Relaxed structures: amorphous Ta62Al21Nb17 oxide

A learned potential made each cell by melting and quenching, and DFT then relaxed it at 0 K.

A cell of the glass, with its volume free (Al6Nb5O69Ta19), relaxed in r2SCAN+rVV10:
99
Lattice="10.9092 0 0 0 10.9092 0 0 0 10.9092" pbc="T T T"
Nb 4.628 4.456 0.065
Ta 7.505 5.521 0.22
O 7.805 7.335 0.171
O 7.783 10.624 0.237
O 8.562 2.355 0.409
O 5.146 8.24 0.539
O 5.014 1.346 0.606
O 0.683 6.944 0.57
Ta 0.986 1.117 0.91
O 0.88 10.054 1.052
O 0.448 2.936 1.268
Ta 10.835 8.513 1.283
O 8.901 4.921 1.407
O 5.96 5.355 1.449
Ta 2.333 6.425 1.458
O 2.691 1.302 1.564
O 3.968 3.817 1.707
O 10.013 0.9 1.819
Ta 9.552 3.181 1.774
O 2.779 8.198 1.855
O 9.065 9.038 1.938
O 6.86 0.949 2.144
Ta 8.5 10.817 2.179
Ta 4.717 8.277 2.44
Ta 4.408 1.213 2.489
O 4.411 10.226 2.508
O 1.669 5.127 2.564
O 4.087 6.367 2.759
O 6.533 7.869 2.825
O 0.333 7.961 3.057
O 5.526 2.721 3.226
O 8.364 2.771 3.204
Ta 5.111 4.655 3.184
O 10.329 4.217 3.683
O 6.883 4.976 3.737
Al 6.961 1.682 3.915
O 8.24 0.159 4.083
O 0.41 1.249 4.057
O 3.197 1.237 4.111
Al 1.059 4.798 4.148
Al 7.278 7.161 4.228
O 8.82 6.38 4.302
O 2.238 9.587 4.295
O 5.565 0.521 4.361
Nb 8.628 4.504 4.523
O 4.666 8.642 4.477
Ta 0.937 8.393 4.853
O 4.439 4.66 4.96
O 1.416 6.362 4.966
O 10.34 9.608 5.036
Ta 3.99 10.453 4.955
O 1.734 3.518 5.092
O 6.008 6.649 5.347
Ta 1.473 1.685 5.38
O 7.321 2.761 5.35
O 7.363 8.679 5.439
Ta 8.663 9.992 5.867
Al 5.613 8.292 6.07
O 8.911 4.667 6.316
O 2.659 0.145 6.356
O 2.477 8.211 6.462
Ta 5.073 5.449 6.616
O 0.092 7.707 6.556
O 4.776 9.771 6.642
O 7.717 0.488 6.699
O 5.015 1.842 6.83
O 0.25 1.559 6.879
Ta 1.616 6.3 7.045
Nb 6.989 2.206 7.138
O 0.379 4.957 7.158
O 3.327 5.471 7.343
O 6.089 4.168 7.402
O 9.231 9.342 7.545
O 5.427 7.217 7.555
Nb 2.796 9.605 7.839
O 2.418 2.491 7.889
O 8.438 2.886 7.993
Ta 9.563 4.558 8.177
Ta 4.052 1.82 8.414
O 9.559 6.559 8.444
Ta 10.512 8.153 8.439
O 1.06 9.644 8.386
Al 0.771 2.147 8.456
O 1.23 7.062 8.723
O 3.571 0.132 8.971
O 6.246 1.492 9.068
O 10.749 3.484 9.111
O 3.688 8.431 9.067
O 6.776 8.919 9.249
O 8.313 4.856 9.617
Nb 5.367 7.787 9.599
O 4.094 3.253 9.708
O 5.741 5.895 9.923
O 0.978 1.23 9.998
O 9.862 8.785 10.286
Al 8.074 8.989 10.464
Ta 6.761 1.619 10.887
O 6.442 3.524 10.899
O 3.27 5.837 10.851

A cell of the glass, with its volume free (Al7Nb5O68Ta18), relaxed in r2SCAN+rVV10:
98
Lattice="10.952 0 0 0 10.952 0 0 0 10.952" pbc="T T T"
Nb 5.357 1.268 0.196
Ta 4.844 5.826 0.373
O 4.969 10.446 0.378
Ta 7.809 4.089 0.506
O 10.051 0.146 0.74
O 6.352 2.939 0.721
O 9.654 7.897 0.677
Ta 1.832 1.465 0.963
Al 5.673 8.934 0.977
O 6.643 5.504 1.067
O 4.603 7.499 1.071
O 3.678 1.677 1.214
O 9.513 5.054 1.174
O 8.971 2.709 1.295
O 3.778 4.665 1.293
Ta 10.845 6.621 1.395
O 7.358 8.318 1.355
O 7.047 0.545 1.461
Ta 8.707 0.863 2.004
O 0.455 2.258 1.95
Al 10.452 3.744 2.137
O 1.167 7.932 2.085
O 1.783 10.759 2.188
O 0.868 5 2.279
Al 2.578 4.663 2.59
O 5.669 9.573 2.71
Nb 8.589 8.351 2.818
O 9.22 10.075 2.899
O 9.846 7.017 3.126
Ta 1.633 9.277 3.311
O 3.356 6.029 3.413
O 2.614 3.151 3.456
O 8.353 1.681 3.624
O 9.741 3.926 3.731
O 3.422 8.968 3.918
O 3.977 0.568 4.289
O 7.623 8.294 4.374
Ta 5.222 10.066 4.364
O 5.047 3.579 4.574
O 0.491 9.768 4.683
Ta 3.658 2.386 4.796
Nb 3.732 7.095 4.798
O 1.742 7.442 4.851
O 5.454 6.166 4.992
O 6.669 0.144 5.079
O 7.783 5.686 5.131
Ta 9.296 4.51 5.393
Al 6.243 4.558 5.388
O 9.707 0.556 5.472
Ta 8.027 1.403 5.484
O 7.535 3.278 5.467
Al 6.781 7.279 5.533
O 5.248 8.498 5.483
O 10.877 5.463 5.755
O 2.46 2.507 6.235
O 3.153 6.016 6.372
Nb 10.297 9.913 6.365
O 9.843 2.866 6.463
Ta 1.014 6.835 6.531
O 4.902 1.88 6.619
O 10.471 7.988 6.585
O 8.569 9.884 7.048
O 5.797 4.806 7.177
O 7.24 7.197 7.249
O 2.049 8.408 7.362
O 7.764 1.522 7.459
O 8.731 4.776 7.477
Ta 3.576 1.977 7.831
O 2.8 0.262 7.853
O 0.227 10.523 7.879
Ta 4.202 5.585 8.03
O 4.712 7.35 8.025
O 5.934 10.073 7.984
O 1.261 5.84 8.136
Nb 9.418 2.962 8.3
O 3.116 3.875 8.374
Ta 7.381 5.756 8.389
Ta 7.522 10.844 8.505
Ta 2.089 9.646 8.713
Al 5.182 8.784 8.907
O 0 3.658 8.984
O 9.612 1.2 9.121
O 5.737 5.393 9.53
O 4.459 1.804 9.553
O 8.077 3.818 9.605
O 3.61 9.146 9.582
Ta 1.623 4.68 9.672
O 8.721 9.646 9.715
O 8.252 6.596 9.778
O 6.885 0.887 9.91
O 3.365 5.814 9.87
O 0.651 9.072 9.89
Ta 10.47 10.615 9.975
O 6.332 8.479 10.185
O 1.353 0.535 10.303
Al 8.104 8.148 10.622
O 1.84 3.204 10.843
O 0.825 5.966 10.791

A cell of the glass, with its volume free (Al6Nb5O69Ta19), relaxed in r2SCAN+rVV10:
99
Lattice="11.1118 0 0 0 11.1118 0 0 0 11.1118" pbc="T T T"
O 5.276 7.316 0.151
Ta 10.827 10.952 0.574
O 9.449 9.706 0.742
O 6.916 2.391 0.757
O 2.845 2.945 0.837
O 10.421 7.259 0.774
Ta 6.486 8.473 0.912
O 1.578 0.461 1.023
O 9.037 5.042 1.35
O 7.975 7.512 1.498
Nb 3.916 4.47 1.598
O 5.636 4.141 1.915
O 10.143 0.829 2.079
O 3.703 6.313 2.1
Ta 2.63 1.46 2.188
Ta 9.76 8.348 2.195
O 4.58 1.558 2.38
O 0.361 9.153 2.512
O 6.007 9.341 2.505
Ta 6.384 2.256 2.671
O 8.037 3.247 2.996
O 7.366 0.689 3.151
Ta 8.633 4.957 3.194
O 1.515 2.393 3.25
O 3.234 4.19 3.344
O 8.694 9.615 3.28
O 9.697 6.959 3.544
O 2.651 10.966 3.534
O 1.211 6.046 3.65
Ta 9.482 0.472 3.839
O 2.772 8.194 3.823
O 7.155 5.839 3.923
Ta 3.018 6.279 3.887
Ta 1.443 9.554 4.063
O 10.194 4.544 4.171
Nb 6.886 9.936 4.194
O 5.995 2.878 4.5
O 11.017 10.725 4.517
Al 2.234 3.35 4.679
Al 10.943 6.326 4.662
O 9.655 2.012 4.769
O 5.29 10.787 4.918
O 6.761 8.332 5.026
O 3.323 1.969 5.073
O 4.541 6.49 5.156
Al 6.305 6.64 5.201
O 0.549 8.075 5.305
O 8.254 10.855 5.386
Nb 3.628 0.272 5.542
O 2.667 4.952 5.538
O 0.859 3.025 5.716
O 8.252 3.924 5.901
O 2.263 9.985 5.878
Ta 10.237 3.522 5.996
O 10.75 5.563 6.219
Ta 6.537 3.277 6.302
O 6.203 5.525 6.6
O 4.628 3.617 6.82
O 6.981 1.567 6.853
Ta 3.994 5.361 6.945
Al 8.457 0.602 6.961
Ta 1.437 8.299 7.045
O 2.856 7.188 7.06
O 4.011 0.659 7.337
O 9.825 1.709 7.352
O 6.72 7.789 7.722
O 8.665 5.988 7.764
O 10.564 3.978 7.94
Al 10.421 5.818 7.968
O 0.184 7.397 8.017
O 8.418 10.342 8.086
O 6.819 3.867 8.344
O 2.678 4.678 8.33
O 1.745 9.752 8.337
Ta 7.019 5.927 8.494
O 5.593 10.072 8.501
O 1.577 2.062 8.618
O 4.904 6.075 8.683
Ta 7.194 9.193 8.858
Nb 10.88 2.353 9.003
Ta 4.821 0.696 9.057
O 6.504 1.404 9.455
O 4.021 2.35 9.613
Ta 2.481 3.489 9.771
O 10.221 5.715 9.773
O 7.831 7.48 9.918
O 9.094 2.787 9.99
O 2.954 7.811 10.033
Ta 2.368 9.528 10.05
O 10.598 0.704 10.078
Ta 7.334 3.05 10.149
Al 4.127 6.545 10.175
O 0.653 3.526 10.33
O 7.352 5.073 10.345
O 3.766 10.805 10.343
O 3.5 5.033 10.81
O 6.857 9.761 10.76
Nb 9.076 6.266 11.011
O 0.823 9.453 11.008

A cell of the glass, with its volume free (Al6Nb5O69Ta19), relaxed in r2SCAN+rVV10:
99
Lattice="11.0834 0 0 0 11.0834 0 0 0 11.0834" pbc="T T T"
Ta 9.647 3.321 0.076
O 9.877 1.446 0.222
O 0.265 10.578 0.17
Nb 2.396 10.456 0.398
Al 5.917 3.005 0.532
O 9.398 5.29 0.605
O 7.637 2.697 0.658
O 1.991 6.121 0.726
O 8.401 9.89 0.93
O 2.265 1.049 1.18
O 6.398 6.287 1.151
Nb 7.295 8.354 1.184
Ta 9.881 10.975 1.478
O 2.07 9.098 1.605
O 5.785 9.005 1.989
O 9.608 3.395 2.176
O 5.864 3.175 2.302
O 1.426 3.767 2.256
O 3.914 5.044 2.408
Nb 9.56 5.855 2.359
O 0.248 6.782 2.399
O 8.543 7.437 2.357
Al 1.587 2.032 2.468
Ta 2.072 5.484 2.51
O 10.606 9.602 2.501
O 8.658 0.962 2.66
Ta 7.834 2.879 2.667
Al 0.846 8.459 2.726
O 0.052 1.162 2.788
O 7.691 4.838 2.906
Ta 5.734 5.256 2.985
O 3.913 10.508 3.329
O 2.855 7.351 3.393
O 5.568 7.003 3.581
Ta 4.593 8.681 3.588
O 2.561 1.861 3.927
O 10.043 5.171 4.03
Nb 9.943 1.546 4.294
O 1.482 5.481 4.427
O 8.18 2.434 4.539
O 0.999 8.657 4.515
Ta 3.753 0.709 4.706
O 5.633 4.602 4.715
O 5.876 9.435 4.8
O 10.954 2.863 5
O 10.226 11.065 5.278
O 5.247 1.664 5.378
Ta 2.299 7.12 5.414
O 3.863 8.327 5.382
Nb 10.944 4.837 5.681
Ta 0.272 9.662 6.023
O 2.901 10.819 5.981
Al 5.089 5.382 6.198
O 3.431 5.885 6.155
O 9.384 5.486 6.397
O 0.727 6.417 6.496
O 6.02 6.803 6.521
Ta 5.681 8.614 6.591
Ta 6.501 2.4 6.729
O 10.27 8.48 6.788
O 7.475 0.879 6.983
O 7.781 3.715 7.007
O 1.819 8.517 6.961
O 5.196 3.986 7.223
O 7.257 9.251 7.324
O 0.163 3.819 7.379
O 0.926 10.735 7.475
O 4.379 9.055 7.838
Al 2.827 10.071 7.762
O 2.925 2.981 8.042
Al 7.834 10.677 8.134
Ta 8.644 5.063 8.179
O 3.903 0.374 8.306
Ta 0.411 7.39 8.317
O 5.794 2.153 8.542
O 9.435 11.042 8.678
O 9.957 6.323 8.778
Ta 1.257 3.467 8.908
O 1.339 5.544 8.864
O 4.416 5.651 8.947
O 7.146 5.893 8.863
Ta 4.439 3.636 9.01
O 0.722 1.648 9.165
O 10.892 8.906 9.221
Ta 0.084 10.899 9.288
O 8.898 3.672 9.444
O 2.022 7.732 9.407
O 6.758 10.849 9.506
O 2.085 10.291 9.578
Ta 5.067 0.452 9.688
Ta 2.779 6.177 10.106
O 2.873 4.103 10.192
Ta 5.9 6.352 10.356
O 6.984 7.995 10.474
O 0.281 3.716 10.608
O 5.681 4.385 10.601
O 4.732 2.097 10.704
O 4.303 7.22 10.826
O 4.263 10.472 11.057

A cell of the glass, with its volume free (Al7Nb5O68Ta18), relaxed in r2SCAN+rVV10:
98
Lattice="11.2265 0 0 0 11.2265 0 0 0 11.2265" pbc="T T T"
O 5.76 5.91 0.501
O 8.086 10.393 0.481
O 10.172 1.243 0.731
O 2.403 6.816 0.769
Ta 8.313 0.915 0.91
O 7.487 7.898 1.009
O 4.935 10.266 0.992
Al 0.469 0.494 1.139
O 0.225 10.002 1.102
O 4.477 3.752 1.2
Ta 0.983 8.329 1.184
O 6.696 1.929 1.26
Ta 3.894 5.744 1.268
O 9.528 3.917 1.581
O 10.608 7.355 1.664
O 2.638 9.125 1.757
O 4.866 7.471 2.066
O 7.048 4.775 2.248
Ta 6.766 6.668 2.224
Ta 5.756 2.992 2.547
Ta 4.314 9.434 2.522
O 1.261 0.951 2.584
O 8.422 0.528 2.821
O 3.267 5.493 2.954
O 8.614 6.448 3.073
O 4.545 1.756 3.197
Ta 8.831 4.301 3.289
O 1.149 7.662 3.262
O 7.43 2.836 3.543
Ta 10.511 6.99 3.542
O 3.498 10.776 3.607
Ta 2.653 1.238 3.726
O 2.451 3.21 3.701
O 10.615 5.161 3.81
O 5.921 9.601 3.78
O 5.193 4.258 3.981
O 6.271 6.914 4.155
O 9.678 2.81 4.302
Ta 8.503 1.347 4.5
O 3.769 8.341 4.462
O 9.781 8.49 4.631
Ta 3.462 4.396 4.675
O 1.082 9.699 4.974
Nb 2.034 8.103 5.066
O 9.788 0.183 5.206
O 8.059 4.815 5.194
Nb 5.885 8.397 5.185
Al 10.646 9.951 5.378
O 1.951 1.221 5.452
O 2.661 6.039 5.473
O 0.332 6.916 5.538
O 6.915 1.266 5.593
O 4.292 2.995 5.975
O 7.476 8.674 6.046
O 2.032 3.811 6.25
Al 9.092 8.102 6.287
Al 5.46 1.703 6.454
Ta 0.949 5.373 6.544
O 10.595 4.443 6.656
Ta 8.679 4.802 6.886
O 4.046 0.744 6.999
Ta 2.715 2.064 7.048
O 2.24 8.423 7.009
O 4.981 8.382 6.968
O 10.154 9.347 6.994
O 9.176 6.61 7.09
O 8.742 2.901 7.52
O 8.193 11.157 7.86
O 1.133 1.681 8.08
O 6.043 2.009 8.082
O 7.207 5.109 8.135
O 1.207 5.824 8.312
Nb 3.631 8.52 8.261
Al 9.503 10.145 8.408
Ta 7.783 1.614 8.471
O 3.295 3.031 8.721
O 10.457 0.06 9.299
O 3.399 7.021 9.267
O 8.889 8.914 9.475
O 3.578 9.943 9.469
Nb 0.166 1.588 9.677
O 6.567 7.383 9.701
Ta 6.845 5.532 9.948
O 6.199 10.18 9.864
O 10.436 3.142 9.968
O 5.728 3.94 9.971
Nb 1.623 6.202 10.176
O 8.042 1.671 10.306
Ta 4.133 3.132 10.386
O 0.924 7.943 10.486
Al 4.692 10.817 10.544
O 8.511 5.221 10.627
Ta 7.404 8.947 10.552
O 4.398 1.321 10.666
O 2.994 4.784 10.837
O 0.208 5.329 10.931
O 1.394 1.195 11.002
Al 9.972 4.364 11.166

A cell of the glass, with its volume free (Al6Nb5O69Ta19), relaxed in r2SCAN+rVV10:
99
Lattice="11.2638 0 0 0 11.2638 0 0 0 11.2638" pbc="T T T"
O 9.117 2.809 0.499
O 0.992 2.819 0.704
O 8.556 5.393 0.676
O 0.508 10.024 0.725
Ta 0.775 0.946 0.822
O 0.043 5.268 0.857
O 5.825 4.979 1.013
Ta 6.71 6.659 1.345
Ta 9.979 9.689 1.303
O 10.437 7.808 1.521
O 3.058 9.685 1.511
O 10.084 0.408 1.694
Ta 9.947 6.061 1.873
O 5.301 7.698 1.895
O 5.271 2.075 2.005
Ta 8.934 1.897 2.305
Ta 5.983 3.814 2.511
O 1.54 0.615 2.554
O 7.773 3.56 2.574
O 8.152 6.999 2.562
O 8.65 9.573 2.706
O 5.581 10.363 2.919
O 7.503 0.967 3.052
Ta 2.393 10.288 3.184
Al 5.096 8.719 3.275
O 0.793 9.319 3.267
Ta 5.547 0.839 3.503
O 10.01 2.278 3.69
O 5.991 5.37 3.681
O 10.193 5.411 3.666
O 3.647 0.619 4.144
O 3.611 8.985 4.132
O 5.457 2.926 4.236
Ta 8.236 8.541 4.249
O 6.312 8.02 4.365
O 10.06 8.134 4.595
O 10.531 11.065 4.947
Ta 0.095 9.437 5.15
O 0.994 2.008 5.183
O 8.148 6.687 5.169
O 1.832 10.525 5.216
O 6.049 0.853 5.44
Al 10.461 1.608 5.41
Ta 9.548 5.279 5.495
Ta 6.204 6.208 5.468
O 4.4 6.926 5.549
O 7.929 9.877 5.496
O 1.546 8.037 5.645
Ta 2.385 1.033 5.777
O 8.668 1.46 6.014
O 7.793 4.476 5.99
Nb 5.374 2.899 6.109
O 10.043 3.519 6.08
Al 7.517 0.161 6.18
Nb 3.279 8.279 6.169
O 5.236 4.698 6.31
O 3.66 2.43 6.355
Al 8.446 2.995 6.877
O 4.078 9.806 6.943
O 10.337 6.055 6.976
O 10.937 9.136 7.026
O 11.029 1.147 7.173
O 6.525 6.965 7.231
O 6.731 2.598 7.482
O 2.386 0.514 7.569
O 7.147 0.036 7.943
O 2.99 7.391 7.925
Al 3.747 10.938 8.28
Al 10.882 5.981 8.636
O 8.976 2.693 8.688
O 8.53 8.482 8.679
Ta 10.559 9.171 8.8
O 9.529 10.888 8.797
O 4.74 1.089 8.865
Ta 10.569 1.571 8.858
O 1.292 5.556 8.978
Ta 6.666 7.145 9.093
Nb 6.445 1.586 9.22
O 0.643 2.869 9.299
O 6.167 9.056 9.263
O 7.733 5.53 9.359
Ta 7.737 10.089 9.407
O 4.958 6.415 9.548
Nb 3.002 6.463 9.549
O 10.728 7.457 9.499
O 0.935 9.755 9.5
O 3.648 9.971 9.715
O 10.266 4.739 9.784
O 6.815 3.143 10.212
Ta 8.53 4.115 10.427
O 7.117 0.365 10.481
O 10.88 0.816 10.553
Nb 0.958 4.224 10.661
O 2.726 4.794 10.741
O 2.47 7.704 10.769
Ta 2.304 9.713 10.929
O 7.132 7.479 11.048
O 8.986 9.659 11.032
O 2.269 0.424 11.129
